Relaxed structures from a DFT study of the intrinsic stacking fault on (111) in a random zinc-blende Ga0.5In0.5Sb alloy

They can include metastable forms and reference structures, such as a clean host or a free molecule. Learned potentials proposed many of the starting structures, and made any amorphous part.

The alloy (36 Ga, 36 In and 72 Sb atoms), relaxed in r2SCAN:
144
Lattice="13.4599 -7.7711 0 0 15.5422 0 0 -2.5904 22.0101" pbc="T T T"
Ga 4.482 -2.543 0.439
In 8.995 -2.514 0.406
Ga 6.711 1.291 0.428
Ga 4.436 5.127 0.436
In 8.952 5.108 0.424
Ga 2.199 9.042 0.444
In 0.059 12.886 0.434
In 11.27 -6.429 0.502
Ga 13.429 -2.572 0.478
Ga 11.191 1.234 0.451
In 2.329 1.314 0.533
In 6.662 9.064 0.485
Sb 4.463 -2.394 3.139
Sb 11.187 1.159 3.129
Sb 6.627 1.301 3.132
Sb 4.5 5.027 3.099
Sb 2.224 9.058 3.092
Sb 13.292 -2.712 3.163
Sb 8.942 -2.453 3.223
Sb 9.149 5.216 3.238
Sb 0.052 13.061 3.249
Sb 11.348 -6.517 3.325
Sb 6.762 9.085 3.276
Sb 2.245 1.33 3.361
Ga 6.716 -1.205 4.039
In 2.189 6.381 4.018
In 4.455 10.473 4.045
Ga 11.184 -1.334 4.112
Ga 2.238 -1.224 4.133
Ga 4.475 2.568 4.135
In 13.414 2.601 4.102
In 6.754 6.405 4.128
In 9.054 -5.109 4.167
Ga 0.022 2.575 4.186
In 8.962 2.556 4.153
Ga 11.313 6.484 4.157
Sb 6.822 -1.172 6.718
Sb 11.133 -1.371 6.808
Sb 2.15 -1.222 6.799
Sb 4.496 2.727 6.831
Sb 2.198 6.341 6.845
Sb 11.334 6.388 6.834
Sb 4.448 10.395 6.843
Sb 0.007 2.584 6.873
Sb 13.344 2.588 6.919
Sb 6.773 6.348 6.939
Sb 9.097 -5.125 6.963
Sb 8.99 2.586 6.986
Ga 13.43 -7.756 7.74
In 4.487 0.048 7.703
Ga 9.015 0.005 7.724
Ga 11.29 -3.882 7.776
In 6.743 -3.799 7.758
In 13.408 -0.066 7.832
Ga 2.216 3.848 7.762
Ga 6.745 3.836 7.79
Ga 11.21 3.882 7.815
In 4.466 7.733 7.766
In 9.062 7.742 7.799
In 2.175 11.705 7.865
Sb 13.354 -7.862 10.442
Sb 9.118 0.032 10.406
Sb 6.718 3.9 10.442
Sb 11.325 -3.947 10.458
Sb 4.463 -0.125 10.513
Sb 11.345 3.831 10.498
Sb 2.124 3.907 10.452
Sb 6.629 -3.767 10.568
Sb 4.375 7.896 10.564
Sb 9.067 7.867 10.604
Sb 0.021 7.743 10.654
Sb 2.226 11.675 10.696
Ga 11.281 -6.462 11.429
In 9.036 -2.597 11.443
Ga 13.419 -2.608 11.428
In 2.181 1.243 11.433
In 6.756 1.245 11.402
Ga 11.274 1.292 11.353
In 4.424 5.226 11.42
Ga 0 12.958 11.44
Ga 4.452 -2.589 11.509
In 9.037 5.18 11.459
Ga 2.197 9.099 11.485
In 6.714 9.137 11.538
Sb 11.175 1.303 14.032
Sb 13.302 -2.687 14.122
Sb 0.02 13.081 14.136
Sb 11.233 -6.462 14.153
Sb 4.636 -2.544 14.189
Sb 6.616 1.24 14.23
Sb 4.453 5.31 14.244
Sb 2.337 9.032 14.152
Sb 8.988 -2.726 14.274
Sb 2.251 1.153 14.274
Sb 8.943 5.33 14.285
Sb 6.74 9.108 14.379
Ga 13.419 -7.732 15.078
Ga 11.176 -3.963 15.128
In 13.449 -0.018 15.095
In 2.188 3.86 15.087
In 11.229 3.907 15.105
Ga 4.502 7.818 15.135
Ga 9.016 7.869 15.12
In 2.313 11.692 15.114
Ga 6.756 -3.867 15.162
Ga 4.486 -0.062 15.159
In 8.953 -0.039 15.165
In 6.689 3.89 15.187
Sb 13.338 -7.728 17.761
Sb 11.09 -3.908 17.837
Sb 6.756 -3.726 17.85
Sb 4.393 7.815 17.814
Sb 9.054 7.832 17.812
Sb 4.567 -0.08 17.864
Sb 11.26 3.695 17.926
Sb 2.182 3.881 17.888
Sb 9.009 0.001 18.003
Sb 6.718 3.723 17.998
Sb 0.017 7.874 17.952
Sb 2.403 11.619 17.957
Ga 11.207 -6.433 18.741
Ga 4.556 -2.583 18.805
Ga 8.961 -2.545 18.788
In 2.226 1.24 18.8
Ga 6.736 1.186 18.846
In 9.019 5.162 18.765
Ga 2.269 9.081 18.829
In 6.711 9.141 18.752
In 0.041 12.943 18.754
In 13.373 -2.577 18.86
Ga 11.235 1.209 18.86
In 4.459 5.176 18.851
Sb 11.31 -6.398 21.425
Sb 4.591 -2.63 21.489
Sb 8.957 -2.453 21.478
Sb 11.244 1.14 21.519
Sb 6.585 1.217 21.522
Sb 2.383 8.979 21.516
Sb 0.063 12.949 21.547
Sb 2.192 1.384 21.629
Sb 8.98 5.195 21.564
Sb 6.645 9.133 21.577
Sb 13.423 -2.602 21.685
Sb 4.354 5.09 21.664

The alloy (36 Ga, 36 In and 72 Sb atoms), relaxed in r2SCAN:
144
Lattice="13.4599 -7.7711 0 0 15.5422 0 2.2433 1.2952 22.0094" pbc="T T T"
In 8.991 -2.513 0.415
Ga 11.194 1.235 0.443
Ga 6.713 1.298 0.419
Ga 4.443 5.13 0.433
In 8.952 5.11 0.437
Ga 2.203 9.034 0.431
In 0.056 12.887 0.437
In 11.27 -6.423 0.501
Ga 13.422 -2.571 0.474
In 2.326 1.308 0.528
In 6.657 9.068 0.492
Ga 4.485 12.996 0.453
Sb 11.185 1.154 3.118
Sb 6.623 1.3 3.121
Sb 4.502 5.024 3.097
Sb 2.226 9.052 3.081
Sb 13.287 -2.716 3.159
Sb 8.934 -2.46 3.231
Sb 4.462 13.137 3.155
Sb 9.142 5.216 3.251
Sb 13.514 5.288 3.254
Sb 11.345 9.019 3.325
Sb 6.763 9.086 3.282
Sb 2.237 1.323 3.356
Ga 6.711 -1.201 4.041
In 2.188 6.38 4.007
Ga 11.179 -1.337 4.103
In 8.959 2.549 4.139
Ga 4.468 2.561 4.122
In 13.413 2.594 4.086
In 6.746 6.411 4.139
In 4.454 10.458 4.064
Ga 2.241 14.318 4.145
Ga 13.475 -5.198 4.188
Ga 11.315 6.479 4.164
In 9.059 10.429 4.183
Sb 6.82 -1.154 6.721
Sb 11.129 -1.368 6.796
Sb 4.49 2.725 6.813
Sb 2.198 6.356 6.832
Sb 11.342 6.384 6.843
Sb 2.164 14.33 6.815
Sb 13.462 -5.182 6.876
Sb 13.347 2.589 6.901
Sb 4.465 10.38 6.865
Sb 8.987 2.585 6.969
Sb 6.764 6.365 6.951
Sb 9.111 10.415 6.982
Ga 9.02 0.01 7.718
In 4.495 0.062 7.748
Ga 6.737 3.839 7.749
Ga 2.215 3.862 7.731
Ga 13.438 7.79 7.75
In 6.76 11.76 7.745
Ga 11.295 -3.863 7.798
In 13.398 -0.063 7.814
Ga 11.207 3.865 7.804
In 4.45 7.722 7.827
In 9.07 7.732 7.812
In 2.181 11.699 7.843
Sb 9.126 0.03 10.401
Sb 2.123 3.921 10.413
Sb 6.702 3.89 10.392
Sb 11.33 -3.916 10.49
Sb 11.335 3.792 10.487
Sb 13.361 7.681 10.451
Sb 4.479 -0.109 10.568
Sb 13.458 -0.035 10.633
Sb 9.077 7.842 10.617
Sb 4.338 7.86 10.639
Sb 6.646 11.797 10.55
Sb 2.219 11.654 10.668
Ga 13.455 -2.593 11.45
In 2.18 1.285 11.428
In 6.8 1.27 11.423
Ga 11.267 1.264 11.41
In 9.018 5.133 11.424
Ga 13.446 5.159 11.381
Ga 11.285 9.1 11.413
In 9.034 -2.569 11.499
In 4.425 5.161 11.46
Ga 2.135 9.093 11.509
In 6.713 9.146 11.462
Ga 4.441 12.931 11.479
Sb 11.204 1.165 14.122
Sb 13.414 5.199 14.054
Sb 11.216 9.235 14.115
Sb 4.582 12.918 14.147
Sb 13.47 -2.598 14.164
Sb 8.839 5.117 14.245
Sb 2.075 8.989 14.182
Sb 6.901 1.335 14.26
Sb 2.28 1.417 14.261
Sb 4.501 5.019 14.294
Sb 6.703 9.215 14.277
Sb 8.999 -2.546 14.35
Ga 11.256 -3.811 15.099
Ga 13.374 -0.069 15.079
In 11.187 3.823 15.133
Ga 2.203 3.933 15.118
In 4.437 7.738 15.087
In 8.979 7.797 15.123
In 13.442 7.807 15.11
In 2.233 11.662 15.123
Ga 6.755 11.725 15.138
In 4.58 0.015 15.154
Ga 9.033 0.016 15.155
Ga 6.729 3.818 15.206
Sb 11.292 -3.842 17.794
Sb 13.312 -0.017 17.802
Sb 9.021 0.156 17.844
Sb 2.121 3.946 17.79
Sb 6.64 11.716 17.816
Sb 6.812 3.809 17.897
Sb 8.979 7.616 17.949
Sb 13.482 7.587 17.929
Sb 4.429 7.77 17.89
Sb 4.651 -0.04 17.988
Sb 11.253 3.873 17.98
Sb 2.263 11.772 17.972
Ga 13.431 -2.538 18.73
In 2.275 1.288 18.746
In 8.964 -2.517 18.751
Ga 6.815 1.296 18.809
Ga 11.208 1.34 18.797
In 4.472 5.137 18.822
Ga 8.995 5.084 18.83
In 11.252 9.049 18.786
In 2.144 9.077 18.837
In 6.72 9.064 18.826
Ga 13.467 5.098 18.855
Ga 4.518 12.969 18.852
Sb 13.544 -2.506 21.418
Sb 2.301 1.292 21.541
Sb 6.84 1.251 21.493
Sb 11.202 1.433 21.482
Sb 13.482 5.029 21.517
Sb 8.837 5.111 21.51
Sb 4.629 12.863 21.531
Sb 8.889 -2.522 21.577
Sb 4.436 5.271 21.644
Sb 6.606 8.975 21.645
Sb 11.219 9.084 21.579
Sb 15.665 1.282 21.668

The alloy (36 Ga, 36 In and 72 Sb atoms), relaxed in r2SCAN:
144
Lattice="13.4599 -7.7711 0 0 15.5422 0 -2.2433 1.2952 22.0093" pbc="T T T"
In 8.999 -2.524 0.408
Ga 11.196 1.232 0.44
Ga 6.709 1.293 0.424
Ga 4.437 5.135 0.44
In 8.954 5.108 0.428
Ga 2.207 9.04 0.443
In 0.064 12.88 0.434
In 11.263 -6.43 0.502
Ga 4.482 -2.54 0.452
In 2.334 1.317 0.525
Ga -0.033 5.196 0.483
In 6.657 9.058 0.482
Sb 4.465 -2.4 3.149
Sb 11.192 1.154 3.119
Sb 6.628 1.297 3.125
Sb 4.501 5.028 3.104
Sb 2.235 9.056 3.089
Sb 8.945 -2.462 3.228
Sb -0.166 5.054 3.166
Sb 9.149 5.216 3.243
Sb 11.341 -6.524 3.326
Sb 6.768 9.078 3.275
Sb 0.057 13.053 3.252
Sb 2.244 1.329 3.352
Ga 6.717 -1.206 4.035
In 2.187 6.385 4.02
Ga 11.187 -1.335 4.11
Ga 2.24 -1.22 4.131
Ga 4.475 2.563 4.123
In 8.964 2.552 4.14
In 6.753 6.404 4.142
In -0.041 10.361 4.097
In 4.466 10.464 4.055
In 9.053 -5.112 4.186
Ga 0.015 2.568 4.182
Ga 11.318 6.479 4.162
Sb 6.817 -1.162 6.713
Sb 11.132 -1.363 6.805
Sb 2.153 -1.208 6.796
Sb 4.49 2.723 6.814
Sb 2.183 6.361 6.845
Sb 11.336 6.389 6.842
Sb -0.007 2.583 6.867
Sb -0.111 10.351 6.913
Sb 4.461 10.385 6.853
Sb 9.09 -5.115 6.986
Sb 8.985 2.592 6.972
Sb 6.763 6.356 6.955
Ga 9.013 0.013 7.704
In 4.488 0.051 7.723
Ga 2.209 3.854 7.71
Ga 11.288 -3.867 7.79
In 6.737 -3.777 7.776
Ga -0.026 0.017 7.752
Ga 6.734 3.832 7.775
Ga 11.215 3.87 7.801
In 4.452 7.727 7.807
In 9.062 7.744 7.807
In 2.183 11.711 7.83
In -0.067 7.708 7.869
Sb 9.113 0.035 10.38
Sb 2.122 3.908 10.383
Sb 6.703 3.881 10.425
Sb 11.331 -3.926 10.478
Sb 4.472 -0.127 10.54
Sb 11.356 3.802 10.481
Sb -0.088 15.448 10.458
Sb 6.617 -3.738 10.589
Sb 4.352 7.877 10.613
Sb 9.075 7.861 10.611
Sb 0.003 7.739 10.701
Sb 2.238 11.679 10.653
Ga 11.296 -6.451 11.413
In 6.774 1.239 11.426
In 2.199 1.281 11.418
Ga 11.235 1.279 11.404
Ga 0.003 5.141 11.449
In 9.039 5.148 11.388
In 4.401 5.181 11.416
Ga 0.011 12.929 11.406
In 9.032 -2.569 11.457
Ga 2.173 9.132 11.496
In 6.711 9.149 11.496
Ga 4.425 12.956 11.561
Sb 11.28 -6.353 14.117
Sb 11.036 1.219 14.103
Sb 0.077 12.933 14.093
Sb 0.026 5.026 14.156
Sb 4.36 5.116 14.242
Sb 8.938 5.163 14.197
Sb 2.204 9.207 14.163
Sb 8.988 -2.578 14.296
Sb 4.49 -2.548 14.267
Sb 6.744 1.146 14.265
Sb 2.397 1.346 14.251
Sb 6.713 9.236 14.318
In -0.061 7.736 15.003
Ga 11.217 -3.857 15.073
In 0.079 0.021 15.134
Ga 4.518 -0.002 15.148
In 11.246 3.856 15.141
In 9.013 7.815 15.115
Ga 2.251 11.719 15.068
Ga 6.737 -3.777 15.152
Ga 8.932 -0.054 15.164
Ga 2.227 3.837 15.172
In 6.679 3.816 15.199
In 4.436 7.786 15.156
Sb 6.787 -3.813 17.834
Sb 11.119 -3.842 17.759
Sb 4.518 0.146 17.841
Sb -0.056 7.76 17.822
Sb 2.151 11.704 17.765
Sb 8.85 -0.002 17.862
Sb 2.313 3.812 17.873
Sb 9.021 7.6 17.937
Sb 0.155 -0.048 17.971
Sb 6.75 3.882 18.028
Sb 11.252 3.985 17.983
Sb 4.467 7.613 17.974
Ga 8.968 -2.545 18.724
In 11.264 -6.478 18.771
In 4.444 -2.516 18.768
Ga 2.316 1.298 18.792
Ga 6.709 1.336 18.807
In -0.014 5.144 18.809
Ga 4.481 5.082 18.849
In 6.764 9.049 18.761
In 2.206 9.066 18.817
Ga 0.044 12.961 18.836
In 11.156 1.298 18.862
Ga 8.992 5.102 18.851
Sb 9.071 -2.516 21.415
Sb 2.351 1.254 21.48
Sb 6.711 1.426 21.49
Sb 9.001 5.027 21.514
Sb 4.339 5.109 21.524
Sb 0.151 12.862 21.52
Sb 4.395 -2.524 21.589
Sb -2.18 1.292 21.561
Sb -0.05 5.278 21.634
Sb 2.108 8.977 21.639
Sb 6.731 9.079 21.56
Sb 11.19 1.279 21.685

The alloy (36 Ga, 36 In and 72 Sb atoms), relaxed in r2SCAN:
144
Lattice="13.4599 -7.7711 0 0 15.5422 0 2.2433 1.2952 22.0117" pbc="T T T"
In 8.983 -2.511 0.438
Ga 6.69 1.285 0.421
Ga 4.444 5.139 0.448
In 8.962 5.108 0.45
Ga 2.218 9.043 0.435
In 0.051 12.884 0.426
In 11.261 -6.436 0.504
Ga 13.421 -2.563 0.481
Ga 11.204 1.23 0.451
In 2.3 1.308 0.529
In 6.659 9.07 0.47
Ga 4.471 12.991 0.455
Sb 11.195 1.153 3.125
Sb 6.615 1.294 3.124
Sb 4.503 5.032 3.11
Sb 2.241 9.055 3.082
Sb 13.288 -2.708 3.166
Sb 13.513 5.287 3.245
Sb 4.46 13.136 3.155
Sb 8.936 -2.453 3.252
Sb 9.152 5.217 3.259
Sb 11.344 9.015 3.326
Sb 6.766 9.081 3.265
Sb 2.232 1.325 3.357
In 2.187 6.385 4.018
Ga 11.184 -1.332 4.125
Ga 6.704 -1.203 4.053
In 8.959 2.544 4.132
Ga 4.465 2.563 4.125
In 13.426 2.594 4.084
In 6.755 6.411 4.143
In 4.465 10.46 4.064
Ga 2.235 14.317 4.137
Ga 13.471 -5.195 4.186
Ga 11.32 6.479 4.173
In 9.054 10.426 4.175
Sb 6.809 -1.16 6.733
Sb 11.135 -1.364 6.821
Sb 4.484 2.721 6.819
Sb 2.193 6.353 6.843
Sb 11.339 6.384 6.85
Sb 2.148 14.327 6.805
Sb 13.453 -5.182 6.873
Sb 13.356 2.582 6.898
Sb 4.465 10.38 6.863
Sb 8.988 2.579 6.963
Sb 6.774 6.353 6.954
Sb 9.098 10.414 6.972
Ga 9.012 0.008 7.722
In 4.475 0.054 7.741
Ga 2.208 3.855 7.736
Ga 11.282 -3.872 7.793
Ga 6.741 3.826 7.758
Ga 11.217 3.859 7.791
In 4.461 7.719 7.805
In 9.069 7.74 7.819
Ga 13.431 7.795 7.754
In 2.184 11.703 7.843
In 6.754 11.756 7.765
In 13.411 -0.056 7.851
Sb 9.122 0.036 10.403
Sb 2.116 3.917 10.417
Sb 6.719 3.877 10.404
Sb 11.319 -3.925 10.481
Sb 11.359 3.794 10.468
Sb 13.364 7.697 10.459
Sb 4.454 -0.114 10.56
Sb 4.372 7.863 10.611
Sb 9.084 7.862 10.626
Sb 6.65 11.795 10.573
Sb 13.497 -0.013 10.679
Sb 2.237 11.675 10.668
Ga 13.432 -2.593 11.423
In 6.77 1.244 11.417
Ga 11.273 1.269 11.39
In 9.051 5.145 11.379
In 4.428 5.167 11.417
Ga 13.459 5.176 11.377
Ga 11.291 9.1 11.449
In 9.04 -2.563 11.496
In 2.176 1.289 11.461
Ga 2.212 9.124 11.513
In 6.718 9.143 11.495
Ga 4.451 12.939 11.504
Sb 13.445 5.211 14.034
Sb 13.345 -2.622 14.106
Sb 11.191 1.16 14.073
Sb 6.618 1.195 14.24
Sb 4.492 5.027 14.228
Sb 8.979 5.126 14.177
Sb 2.391 9.128 14.169
Sb 11.221 9.212 14.152
Sb 4.588 12.931 14.171
Sb 8.973 -2.532 14.335
Sb 2.19 1.413 14.295
Sb 6.764 9.2 14.308
In 13.447 2.574 15.046
Ga 13.416 -5.095 15.085
Ga 6.709 -1.311 15.136
Ga 11.225 -1.305 15.103
Ga 4.479 2.527 15.135
In 2.209 6.446 15.063
In 6.73 6.487 15.131
In 11.214 6.528 15.124
Ga 4.539 10.437 15.114
Ga 9.002 10.443 15.093
In 2.263 14.236 15.122
In 8.946 2.497 15.171
Sb 13.47 -5.03 17.766
Sb 6.604 -1.239 17.826
Sb 11.317 -1.174 17.825
Sb 4.618 2.51 17.813
Sb 8.997 10.388 17.765
Sb 4.46 10.47 17.805
Sb 13.323 2.626 17.891
Sb 2.179 6.445 17.886
Sb 6.862 6.383 17.944
Sb 8.971 2.537 18.003
Sb 11.235 6.331 17.969
Sb 2.192 14.083 17.962
In 8.97 -2.505 18.737
In 2.253 1.274 18.704
In 11.262 9.053 18.749
Ga 13.446 -2.533 18.756
Ga 6.755 1.257 18.792
Ga 11.201 1.33 18.819
In 4.496 5.14 18.836
Ga 13.438 5.093 18.835
In 2.189 9.102 18.827
In 6.722 9.068 18.788
Ga 4.487 12.956 18.804
Ga 9.01 5.089 18.86
Sb 13.535 -2.51 21.451
Sb 6.8 1.239 21.492
Sb 2.285 1.286 21.517
Sb 11.199 1.437 21.508
Sb 13.478 5.016 21.513
Sb 8.839 5.112 21.546
Sb 4.623 12.863 21.509
Sb 8.883 -2.511 21.578
Sb 6.606 8.976 21.626
Sb 11.217 9.073 21.558
Sb 4.436 5.278 21.665
Sb 2.226 9.064 21.671

The alloy (36 Ga, 36 In and 72 Sb atoms), relaxed in r2SCAN:
144
Lattice="13.4599 -7.7711 0 0 15.5422 0 -2.2433 1.2952 22.012" pbc="T T T"
In 9 -2.504 0.419
Ga 11.195 1.226 0.437
Ga 6.683 1.291 0.43
Ga 4.439 5.13 0.442
In 8.952 5.113 0.425
Ga 2.214 9.034 0.442
In 11.261 -6.42 0.485
Ga 4.471 -2.534 0.456
In 2.307 1.324 0.527
Ga -0.038 5.201 0.496
In 6.667 9.06 0.493
In 0.045 12.888 0.455
Sb 11.194 1.152 3.117
Sb 6.616 1.296 3.129
Sb 4.501 5.025 3.106
Sb 2.237 9.054 3.087
Sb 8.946 -2.452 3.238
Sb 4.46 -2.397 3.156
Sb -0.17 5.061 3.176
Sb 9.146 5.22 3.24
Sb 11.341 -6.522 3.313
Sb 6.767 9.078 3.284
Sb 0.049 13.059 3.266
Sb 2.234 1.329 3.355
Ga 6.714 -1.205 4.048
In 2.192 6.384 4.019
Ga 11.186 -1.329 4.128
Ga 2.236 -1.22 4.142
Ga 4.466 2.561 4.131
In 8.963 2.55 4.123
In 6.752 6.403 4.145
In -0.038 10.361 4.094
In 4.463 10.465 4.057
In 9.058 -5.11 4.176
Ga 0.01 2.572 4.183
Ga 11.311 6.484 4.166
Sb 6.822 -1.165 6.729
Sb 11.138 -1.361 6.825
Sb 2.153 -1.214 6.808
Sb 4.49 2.72 6.821
Sb 2.202 6.358 6.842
Sb 11.339 6.385 6.843
Sb -0.002 2.587 6.868
Sb -0.098 10.352 6.911
Sb 4.464 10.378 6.856
Sb 9.103 -5.122 6.976
Sb 8.995 2.582 6.954
Sb 6.78 6.35 6.956
Ga -0.029 0.024 7.749
In 4.487 0.049 7.731
Ga 9.015 0.016 7.726
Ga 2.209 3.86 7.724
Ga 11.291 -3.871 7.794
In 6.748 -3.792 7.764
Ga 6.748 3.822 7.758
Ga 11.218 3.86 7.793
In 4.47 7.72 7.81
In 9.073 7.743 7.815
In -0.045 7.71 7.859
In 2.192 11.704 7.853
Sb 9.11 0.047 10.409
Sb 2.112 3.924 10.401
Sb 6.72 3.871 10.402
Sb 11.323 -3.927 10.482
Sb 4.456 -0.127 10.548
Sb 11.349 3.796 10.472
Sb -0.103 15.467 10.452
Sb 6.626 -3.766 10.573
Sb 4.372 7.859 10.618
Sb 9.085 7.864 10.621
Sb 0.027 7.748 10.688
Sb 2.238 11.672 10.681
In 9.022 -2.571 11.443
In 6.751 1.244 11.435
In 2.182 1.292 11.41
Ga 11.27 1.271 11.403
Ga -0.023 5.168 11.447
In 4.43 5.159 11.406
In 9.042 5.152 11.384
Ga -0.006 12.945 11.368
Ga 11.29 -6.441 11.453
Ga 2.203 9.113 11.511
In 6.723 9.129 11.515
Ga 4.449 12.942 11.538
Sb -0.016 12.985 14.023
Sb 11.199 1.16 14.087
Sb -0.096 5.128 14.137
Sb 11.227 -6.33 14.161
Sb 4.592 -2.602 14.215
Sb 2.205 1.425 14.233
Sb 4.503 5.011 14.216
Sb 8.968 5.138 14.183
Sb 2.39 9.11 14.162
Sb 8.956 -2.542 14.268
Sb 6.591 1.198 14.263
Sb 6.782 9.18 14.332
Ga 11.199 -1.34 15.037
In 0.005 10.356 15.049
Ga 9.014 -5.078 15.094
In 2.245 -1.263 15.092
In 8.932 2.499 15.144
Ga -0.012 2.633 15.096
In 2.24 6.43 15.082
In 11.215 6.526 15.12
Ga 4.541 10.417 15.088
Ga 6.745 -1.305 15.164
Ga 4.447 2.532 15.175
In 6.713 6.464 15.186
Sb 11.18 -1.312 17.732
Sb 9.015 -5.045 17.773
Sb 0.118 2.534 17.782
Sb 4.474 10.402 17.76
Sb 6.809 -1.197 17.866
Sb 4.473 2.541 17.879
Sb 2.366 6.395 17.906
Sb -0.029 10.479 17.891
Sb 2.106 14.314 17.925
Sb 8.856 2.61 17.962
Sb 6.737 6.322 18.015
Sb 11.178 6.331 17.963
In 11.248 -6.493 18.734
Ga 9.002 -2.522 18.703
In 6.759 9.07 18.721
In 4.467 -2.514 18.792
Ga 2.267 1.295 18.771
Ga 6.686 1.334 18.797
In 11.178 1.289 18.847
Ga 4.498 5.071 18.832
Ga 8.963 5.101 18.847
In -0.004 5.16 18.803
In 2.232 9.06 18.814
Ga -0.015 12.969 18.859
Sb 9.071 -2.496 21.413
Sb -2.191 1.286 21.54
Sb 2.317 1.26 21.478
Sb 6.69 1.446 21.493
Sb 8.997 5.021 21.522
Sb 4.34 5.103 21.524
Sb 6.732 9.084 21.538
Sb 0.129 12.866 21.549
Sb 4.399 -2.518 21.62
Sb -0.059 5.288 21.64
Sb 2.126 8.971 21.646
Sb 11.197 1.274 21.684

The alloy (36 Ga, 36 In and 72 Sb atoms), relaxed in r2SCAN:
144
Lattice="13.4599 -7.7711 0 0 15.5422 0 0 -2.5904 22.0066" pbc="T T T"
In 8.991 -2.479 0.421
Ga 11.195 1.226 0.442
Ga 6.704 1.295 0.411
In 8.957 5.078 0.431
Ga 2.206 9.04 0.421
In 11.268 -6.426 0.512
Ga 13.43 -2.558 0.502
Ga 4.473 -2.539 0.477
In 2.319 1.323 0.509
Ga 4.439 5.118 0.463
In 6.66 9.065 0.474
In 0.048 12.865 0.454
Sb 11.191 1.154 3.119
Sb 6.624 1.3 3.118
Sb 4.506 5.02 3.12
Sb 2.231 9.056 3.072
Sb 13.298 -2.706 3.182
Sb 4.458 -2.4 3.169
Sb 8.942 -2.444 3.239
Sb 9.153 5.204 3.246
Sb 11.346 -6.522 3.332
Sb 2.239 1.332 3.344
Sb 6.763 9.081 3.27
Sb 0.049 13.051 3.266
Ga 6.712 -1.196 4.048
In 2.197 6.391 4.022
Ga 11.187 -1.327 4.122
Ga 2.232 -1.216 4.137
In 8.962 2.544 4.144
Ga 4.471 2.556 4.134
In 13.42 2.586 4.098
In 6.761 6.406 4.136
In 4.457 10.458 4.058
In 9.053 -5.109 4.168
Ga 0.019 2.574 4.188
Ga 11.313 6.48 4.171
Sb 6.815 -1.152 6.727
Sb 11.138 -1.353 6.815
Sb 2.149 -1.206 6.804
Sb 4.489 2.721 6.827
Sb 2.204 6.364 6.846
Sb 0 2.589 6.873
Sb 13.354 2.583 6.913
Sb 6.777 6.35 6.949
Sb 11.334 6.388 6.851
Sb 4.459 10.381 6.857
Sb 9.104 -5.124 6.968
Sb 8.991 2.584 6.975
In 6.752 -3.787 7.739
Ga 9.014 0.012 7.728
In 4.479 0.053 7.742
Ga 2.209 3.863 7.729
Ga 13.429 -7.75 7.76
Ga 11.289 -3.861 7.778
Ga 6.743 3.827 7.772
Ga 11.216 3.865 7.805
In 4.475 7.723 7.813
In 9.064 7.742 7.822
In 2.183 11.711 7.842
In 13.414 -0.06 7.857
Sb 9.119 0.031 10.409
Sb 2.109 3.919 10.409
Sb 6.714 3.869 10.42
Sb 13.354 -7.86 10.466
Sb 11.322 -3.917 10.462
Sb 6.639 -3.76 10.545
Sb 11.353 3.793 10.486
Sb 4.451 -0.126 10.559
Sb 9.071 7.846 10.63
Sb 4.386 7.858 10.621
Sb 0.035 7.745 10.684
Sb 2.234 11.672 10.668
Ga 11.275 -6.43 11.408
Ga 13.433 -2.603 11.449
In 6.763 1.232 11.428
In 2.17 1.29 11.433
Ga 11.275 1.264 11.392
In 9.041 5.133 11.419
In 4.418 5.16 11.423
Ga 13.458 5.161 11.41
Ga 4.456 -2.614 11.5
In 9.026 -2.581 11.462
Ga 2.214 9.117 11.491
In 6.725 9.154 11.519
Sb 11.2 -6.296 14.098
Sb 13.347 -2.631 14.143
Sb 11.198 1.152 14.071
Sb 13.452 5.19 14.076
Sb 2.397 9.118 14.14
Sb 4.599 -2.621 14.166
Sb 4.475 5.02 14.233
Sb 8.966 5.119 14.223
Sb 8.956 -2.552 14.293
Sb 6.609 1.176 14.254
Sb 2.183 1.428 14.26
Sb 6.773 9.226 14.34
Ga 13.397 -5.129 15.079
In 2.29 -1.277 15.079
Ga 11.185 -1.327 15.065
Ga 4.467 2.516 15.132
In 2.21 6.461 15.095
In 6.698 6.505 15.122
In 11.213 6.586 15.051
In 0.007 10.3 15.077
Ga 4.517 10.432 15.121
Ga 9.021 -5.081 15.15
Ga 6.724 -1.336 15.153
In 8.947 2.462 15.181
Sb 13.395 -5.2 17.763
Sb 11.113 -1.253 17.772
Sb 4.612 2.503 17.807
Sb 4.358 10.442 17.815
Sb 9.078 -5.067 17.858
Sb 2.374 -1.372 17.905
Sb 6.716 -1.346 17.86
Sb 13.411 2.446 17.931
Sb 6.729 6.505 17.929
Sb 2.215 6.587 17.922
Sb 11.247 6.635 17.876
Sb 8.993 2.43 18.009
Ga 8.966 -2.522 18.73
Ga 11.236 -6.391 18.768
Ga 4.539 -2.617 18.788
In 13.384 -2.575 18.815
Ga 6.736 1.187 18.798
Ga 11.215 1.188 18.806
In 2.252 1.296 18.79
In 4.461 5.136 18.833
In 9.026 5.158 18.789
Ga 2.239 9.103 18.815
In 6.709 9.185 18.778
In 0.017 12.921 18.765
Sb 8.956 -2.424 21.444
Sb 11.309 -6.377 21.458
Sb 4.582 -2.643 21.486
Sb 11.247 1.117 21.489
Sb 6.575 1.221 21.499
Sb 2.387 8.991 21.517
Sb 2.188 1.412 21.631
Sb 8.984 5.174 21.593
Sb 6.641 9.156 21.61
Sb 0.051 12.926 21.564
Sb 13.427 -2.603 21.66
Sb 4.359 5.065 21.658
